Relaxed surfaces of HoMg2S3 (P-3m1)

Miller indices refer to the conventional cell with roughly a = 3.7 Å, c = 9.4 Å. A slab's termination, or an adsorbate's site, needn't be the most stable one. Unless it was free, the lattice is the bulk crystal's, which may come from another functional.

A (10-12) slab (5 Ho, 10 Mg and 15 S atoms), relaxed in r2SCAN+rVV10:
30
Lattice="3.696 0 0 0 11.3415 0 0 0 26.0869" pbc="T T F"
S 1.848 5.71 7.526
S 1.848 2.053 7.711
S 1.848 9.755 7.725
Mg 0 0.239 7.92
Mg 0 3.925 7.853
Ho 0 7.689 7.904
Mg 1.848 2.088 10.317
S 0 3.904 10.343
Ho 1.848 5.947 10.326
S 0 0.248 10.429
Mg 1.848 9.75 10.377
S 0 7.953 10.511
Mg 0 0.269 13.008
S 1.848 2.096 12.97
Ho 0 4.115 13.043
S 1.848 9.786 13.043
S 1.848 6.133 13.117
Mg 0 7.961 13.079
S 0 0.277 15.576
S 0 4.325 15.744
S 0 7.982 15.658
Mg 1.848 9.821 15.71
Ho 1.848 2.282 15.761
Mg 1.848 6.141 15.77
Ho 0 0.54 18.183
Mg 0 4.305 18.234
Mg 0 7.99 18.166
S 1.848 6.177 18.376
S 1.848 9.816 18.362
S 1.848 2.52 18.561

A (10-13) slab (5 Ho, 10 Mg and 15 S atoms), relaxed in r2SCAN+rVV10 with the first 11 atoms held:
30
Lattice="3.696 0 0 1.848 13.411 0 0 0 26.2044" pbc="T T F"
Ho 3.696 6.536 11.346
S 1.848 8.499 11.831
Mg 3.696 10.289 12.139
S 1.848 12.095 12.463
Mg 1.848 0.49 12.787
S 3.696 2.28 13.095
Ho 1.848 4.244 13.58
S 3.696 6.207 14.065
Mg 1.848 7.997 14.373
S 3.696 9.803 14.697
Mg 1.848 11.609 15.021
Mg 1.848 1.418 7.723
S 3.696 3.339 7.971
Mg 1.848 5.048 8.457
S 3.696 6.926 8.563
Ho 1.848 8.788 9.237
S 3.696 10.766 9.514
Mg 1.848 12.586 9.719
S 1.848 0.966 10.294
Mg 3.696 2.777 10.466
S 1.848 4.576 10.904
S 1.848 0.001 15.357
Ho 3.696 2.043 15.897
S 1.848 3.976 16.337
Mg 3.696 5.721 16.499
S 1.848 7.48 16.981
Mg 3.696 9.23 17.129
S 1.848 10.948 17.667
Ho 3.696 12.956 17.951
S 3.696 1.246 18.476

A (10-11) slab (5 Ho, 10 Mg and 15 S atoms), relaxed in r2SCAN+rVV10 with the first 12 atoms held:
30
Lattice="3.696 0 0 1.848 9.8941 0 0 0 29.9495" pbc="T T F"
Mg 1.848 4.116 12.14
S 3.696 2.358 12.667
Mg 1.848 0.601 13.193
S 1.848 8.759 13.727
Ho 3.696 6.788 14.181
S 1.848 4.817 14.635
Mg 3.696 3.08 15.169
S 1.848 1.323 15.695
Mg 1.848 9.46 16.222
S 3.696 7.723 16.756
Ho 1.848 5.752 17.21
S 3.696 3.781 17.663
S 3.696 0.734 7.548
Ho 3.696 8.963 8.185
S 1.848 6.917 8.529
Mg 3.696 5.217 9.229
S 1.848 3.504 9.642
Mg 3.696 1.745 9.832
S 3.696 9.788 10.687
Ho 1.848 7.817 11.201
S 3.696 5.893 11.649
Mg 1.848 2.028 18.258
S 3.696 0.249 18.68
Mg 3.696 8.4 19.316
S 1.848 6.607 19.675
Ho 3.696 4.664 20.448
S 1.848 2.663 20.78
Mg 3.696 0.818 21.134
S 3.696 9.069 21.764
Mg 1.848 7.109 22.198
